Relaxed surfaces of Pd6PtLi (Fm-3m)

Miller indices refer to the conventional cell with roughly a = 7.8 Å. A slab's termination, or an adsorbate's site, needn't be the most stable one. Unless it was free, the lattice is the bulk crystal's, which may come from another functional.

A (111) slab (2 Li, 12 Pd and 2 Pt atoms), relaxed in RPBE with the first 8 atoms held:
16
Lattice="5.585 0 0 -2.7925 4.8367 0 0 0 21.1201" pbc="T T F"
Pd 1.388 0.801 5.898
Pd 4.197 0.801 5.898
Li 0 3.224 5.884
Pd 2.792 3.234 5.898
Pt 0 0 8.17
Pd 2.792 0 8.17
Pd -1.396 2.418 8.17
Pd 1.396 2.418 8.17
Pd 0 1.606 10.414
Pd -1.402 4.034 10.414
Pd 1.402 4.034 10.414
Li 2.792 1.612 10.492
Pt 0 3.224 12.636
Pd 1.4 0.808 12.737
Pd 4.185 0.808 12.737
Pd 2.792 3.22 12.737

A (111) slab (2 Li, 12 Pd and 2 Pt atoms), relaxed in RPBE with the first 8 atoms held:
16
Lattice="5.585 0 0 -2.7925 4.8367 0 0 0 21.1201" pbc="T T F"
Pd 1.402 0.81 5.859
Pd 4.183 0.81 5.859
Pt 0 3.224 5.942
Pd 2.792 3.217 5.859
Pd 0 1.612 8.17
Li 2.792 1.612 8.17
Pd -1.396 4.031 8.17
Pd 1.396 4.031 8.17
Pt 0 0 10.406
Pd -1.396 2.419 10.434
Pd 1.396 2.419 10.434
Pd 0 4.836 10.434
Pd 1.385 0.8 12.698
Pd 4.199 0.8 12.698
Li 0 3.224 12.719
Pd 2.792 3.237 12.698

A (111) slab with H added as an adsorbate (1 H, 6 Li, 36 Pd and 6 Pt atoms), relaxed in RPBE with the first 24 atoms held:
49
Lattice="0 9.6734 0 -8.3774 4.8367 0 0 0 21.1201" pbc="T T F"
Pd -1.402 0.81 5.859
Pt -5.585 3.224 5.942
Pd -2.792 3.217 5.859
Pt 0 3.224 5.942
Pd -6.975 5.646 5.859
Pd -4.195 5.646 5.859
Pd -1.39 5.646 5.859
Pd -5.585 8.054 5.859
Pt -2.792 8.061 5.942
Pd 0 8.054 5.859
Pd -6.987 10.483 5.859
Pd -4.183 10.483 5.859
Li -2.792 1.612 8.17
Pd 0 1.612 8.17
Pd -6.981 4.031 8.17
Pd -4.189 4.031 8.17
Pd -1.396 4.031 8.17
Li -5.585 6.449 8.17
Pd -2.792 6.449 8.17
Li 0 6.449 8.17
Pd -6.981 8.867 8.17
Pd -4.189 8.867 8.17
Pd -1.396 8.867 8.17
Pd -5.585 11.286 8.17
Pt -0.006 0.004 10.413
Pd -4.188 2.418 10.441
Pd -1.397 2.418 10.441
Pd -5.586 4.836 10.435
Pt -2.792 4.829 10.413
Pd 0.001 4.836 10.435
Pd -6.982 7.256 10.435
Pd -4.188 7.255 10.435
Pd -1.397 7.255 10.435
Pt -5.579 9.677 10.413
Pd -2.792 9.674 10.441
Pd -6.981 12.093 10.435
Pd -1.363 0.787 12.73
Li -5.574 3.218 12.73
Li -0.011 3.218 12.73
Pd -2.792 3.263 12.73
Pd -6.978 5.625 12.699
Pd -4.175 5.654 12.699
Pd -1.41 5.654 12.699
Pd -5.602 8.067 12.699
Li -2.792 8.074 12.73
Pd -6.984 10.462 12.699
Pd -4.222 10.46 12.73
Pd -8.361 12.904 12.699
H -2.792 1.612 13.512

A (111) slab with H added as an adsorbate (1 H, 6 Li, 36 Pd and 6 Pt atoms), relaxed in RPBE with the first 24 atoms held:
49
Lattice="0 9.6734 0 -8.3774 4.8367 0 0 0 21.1201" pbc="T T F"
Pd -1.388 0.801 5.898
Li -5.585 3.224 5.884
Pd -2.792 3.234 5.898
Li 0 3.224 5.884
Pd -6.99 5.638 5.898
Pd -4.18 5.638 5.898
Pd -1.405 5.638 5.898
Pd -5.585 8.071 5.898
Li -2.792 8.061 5.884
Pd 0 8.071 5.898
Pd -6.973 10.475 5.898
Pd -4.197 10.475 5.898
Pt 0 0 8.17
Pd -4.189 2.418 8.17
Pd -1.396 2.418 8.17
Pd -5.585 4.837 8.17
Pt -2.792 4.837 8.17
Pd 0 4.837 8.17
Pd -6.981 7.255 8.17
Pd -4.189 7.255 8.17
Pd -1.396 7.255 8.17
Pt -5.585 9.673 8.17
Pd -2.792 9.673 8.17
Pd -6.981 12.092 8.17
Pd -0.01 1.597 10.423
Pd -4.189 4.039 10.429
Pd -1.405 4.031 10.422
Pd -2.8 6.438 10.437
Pd -6.974 8.863 10.429
Pd -4.202 8.866 10.437
Pd -1.406 8.862 10.432
Pd -5.589 11.278 10.422
Pd -7 13.703 10.423
Li -5.597 6.442 10.533
Li -0.006 6.441 10.508
Li -2.802 11.285 10.508
Pt -0.015 3.211 12.645
Pt -5.605 12.891 12.645
Pt -2.782 8.068 12.68
Pd -2.802 3.212 12.753
Pd -7.016 5.623 12.763
Pd -4.215 5.602 12.798
Pd -1.391 5.623 12.755
Pd -0.017 8.043 12.751
Pd -5.634 8.058 12.798
Pd -6.997 10.477 12.753
Pd -4.204 10.494 12.755
Pd -1.421 10.474 12.751
H -4.086 7.314 13.577

A (111) slab with H added as an adsorbate (1 H, 6 Li, 36 Pd and 6 Pt atoms), relaxed in RPBE with the first 24 atoms held:
49
Lattice="0 9.6734 0 -8.3774 4.8367 0 0 0 21.1201" pbc="T T F"
Pd -1.402 0.81 5.859
Pt -5.585 3.224 5.942
Pd -2.792 3.217 5.859
Pt 0 3.224 5.942
Pd -6.975 5.646 5.859
Pd -4.195 5.646 5.859
Pd -1.39 5.646 5.859
Pd -5.585 8.054 5.859
Pt -2.792 8.061 5.942
Pd 0 8.054 5.859
Pd -6.987 10.483 5.859
Pd -4.183 10.483 5.859
Li -2.792 1.612 8.17
Pd 0 1.612 8.17
Pd -6.981 4.031 8.17
Pd -4.189 4.031 8.17
Pd -1.396 4.031 8.17
Li -5.585 6.449 8.17
Pd -2.792 6.449 8.17
Li 0 6.449 8.17
Pd -6.981 8.867 8.17
Pd -4.189 8.867 8.17
Pd -1.396 8.867 8.17
Pd -5.585 11.286 8.17
Pt 0 0 10.425
Pd -4.196 2.423 10.434
Pd -1.398 2.412 10.441
Pd -5.59 4.842 10.441
Pt -2.792 4.837 10.408
Pd 0 4.828 10.434
Pd -6.979 7.249 10.441
Pd -4.181 7.259 10.434
Pd -1.39 7.257 10.441
Pt -5.585 9.673 10.408
Pd -2.788 9.679 10.441
Pd -6.988 12.093 10.441
Pd -1.403 0.81 12.749
Li -5.599 3.233 12.731
Pd -2.805 3.239 12.7
Li 0 3.208 12.731
Pd -6.974 5.647 12.749
Pd -4.17 5.646 12.7
Pd -1.403 5.625 12.7
Pd -5.573 8.076 12.7
Li -2.779 8.069 12.731
Pd 0 8.053 12.749
Pd -6.975 10.461 12.7
Pd -4.208 10.483 12.7
H 0 0 13.597

A (111) slab with H added as an adsorbate (1 H, 6 Li, 36 Pd and 6 Pt atoms), relaxed in RPBE with the first 24 atoms held:
49
Lattice="0 9.6734 0 -8.3774 4.8367 0 0 0 21.1201" pbc="T T F"
Pd -1.388 0.801 5.898
Li -5.585 3.224 5.884
Pd -2.792 3.234 5.898
Li 0 3.224 5.884
Pd -6.99 5.638 5.898
Pd -4.18 5.638 5.898
Pd -1.405 5.638 5.898
Pd -5.585 8.071 5.898
Li -2.792 8.061 5.884
Pd 0 8.071 5.898
Pd -6.973 10.475 5.898
Pd -4.197 10.475 5.898
Pt 0 0 8.17
Pd -4.189 2.418 8.17
Pd -1.396 2.418 8.17
Pd -5.585 4.837 8.17
Pt -2.792 4.837 8.17
Pd 0 4.837 8.17
Pd -6.981 7.255 8.17
Pd -4.189 7.255 8.17
Pd -1.396 7.255 8.17
Pt -5.585 9.673 8.17
Pd -2.792 9.673 8.17
Pd -6.981 12.092 8.17
Pd 0 1.614 10.442
Pd -6.987 4.039 10.421
Pd -4.179 4.031 10.421
Pd -1.395 4.03 10.442
Pd -2.788 6.44 10.421
Pd -6.983 8.866 10.442
Pd -4.198 8.868 10.421
Pd -1.391 8.875 10.421
Pd -5.589 11.277 10.421
Li -5.583 6.448 10.499
Li 0 6.452 10.499
Li -2.795 11.284 10.499
Pt -5.585 3.224 12.64
Pt -2.792 8.061 12.64
Pd -2.801 3.219 12.743
Pt 0 3.224 12.731
Pd -6.972 5.638 12.743
Pd -4.194 5.646 12.742
Pd -1.395 5.653 12.743
Pd -5.576 8.055 12.743
Pd 0 8.055 12.742
Pd -6.982 10.49 12.743
Pd -4.184 10.482 12.742
Pd -1.406 10.475 12.743
H 0 3.224 14.291

A (111) slab with O added as an adsorbate (6 Li, 1 O, 36 Pd and 6 Pt atoms), relaxed in RPBE with the first 24 atoms held:
49
Lattice="0 9.6734 0 -8.3774 4.8367 0 0 0 21.1201" pbc="T T F"
Pd -1.402 0.81 5.859
Pt -5.585 3.224 5.942
Pd -2.792 3.217 5.859
Pt 0 3.224 5.942
Pd -6.975 5.646 5.859
Pd -4.195 5.646 5.859
Pd -1.39 5.646 5.859
Pd -5.585 8.054 5.859
Pt -2.792 8.061 5.942
Pd 0 8.054 5.859
Pd -6.987 10.483 5.859
Pd -4.183 10.483 5.859
Li -2.792 1.612 8.17
Pd 0 1.612 8.17
Pd -6.981 4.031 8.17
Pd -4.189 4.031 8.17
Pd -1.396 4.031 8.17
Li -5.585 6.449 8.17
Pd -2.792 6.449 8.17
Li 0 6.449 8.17
Pd -6.981 8.867 8.17
Pd -4.189 8.867 8.17
Pd -1.396 8.867 8.17
Pd -5.585 11.286 8.17
Pt -0.018 0.01 10.438
Pd -4.191 2.42 10.432
Pd -1.394 2.42 10.432
Pd -5.59 4.837 10.433
Pt -2.792 4.816 10.438
Pd -6.978 7.259 10.433
Pd -4.187 7.25 10.433
Pd -1.398 7.25 10.433
Pd -8.372 9.674 10.433
Pt -5.567 9.684 10.438
Pd -2.792 9.671 10.432
Pd -6.984 12.096 10.433
Pd -1.344 0.776 12.747
Li -5.604 3.236 12.728
Pd -2.792 3.285 12.747
Pd -6.974 5.629 12.698
Pd -4.18 5.656 12.698
Pd -1.404 5.656 12.698
Li -2.792 8.039 12.728
Li -8.358 8.072 12.728
Pd -5.601 8.062 12.698
Pd -4.241 10.449 12.747
Pd -6.989 10.466 12.698
Pd -8.362 12.898 12.698
O -2.792 1.612 13.9

A (111) slab with O added as an adsorbate (6 Li, 1 O, 36 Pd and 6 Pt atoms), relaxed in RPBE with the first 24 atoms held:
49
Lattice="0 9.6734 0 -8.3774 4.8367 0 0 0 21.1201" pbc="T T F"
Pd -1.402 0.81 5.859
Pt -5.585 3.224 5.942
Pd -2.792 3.217 5.859
Pt 0 3.224 5.942
Pd -6.975 5.646 5.859
Pd -4.195 5.646 5.859
Pd -1.39 5.646 5.859
Pd -5.585 8.054 5.859
Pt -2.792 8.061 5.942
Pd 0 8.054 5.859
Pd -6.987 10.483 5.859
Pd -4.183 10.483 5.859
Li -2.792 1.612 8.17
Pd 0 1.612 8.17
Pd -6.981 4.031 8.17
Pd -4.189 4.031 8.17
Pd -1.396 4.031 8.17
Li -5.585 6.449 8.17
Pd -2.792 6.449 8.17
Li 0 6.449 8.17
Pd -6.981 8.867 8.17
Pd -4.189 8.867 8.17
Pd -1.396 8.867 8.17
Pd -5.585 11.286 8.17
Pt -0.01 0.006 10.392
Pd -1.402 2.421 10.439
Pd -5.586 4.835 10.441
Pt -2.787 4.842 10.405
Pd -0.001 4.835 10.431
Pd -4.188 7.257 10.431
Pt -5.587 9.666 10.405
Pd -2.798 9.678 10.439
Pd -6.98 12.094 10.441
Pd -4.208 2.429 10.459
Pd -6.997 7.235 10.472
Pd -1.387 7.279 10.472
Pd -1.408 0.813 12.695
Pd -2.805 3.238 12.704
Li -0.005 3.228 12.748
Pd -4.147 5.648 12.688
Pd -1.411 5.622 12.695
Pd -6.946 5.665 12.725
Pd -0.002 8.02 12.725
Pd -5.574 8.084 12.695
Li -2.798 8.064 12.748
Pd -6.965 10.441 12.688
Pd -4.206 10.483 12.704
Li -5.586 3.225 13.161
O -7.098 4.098 13.931
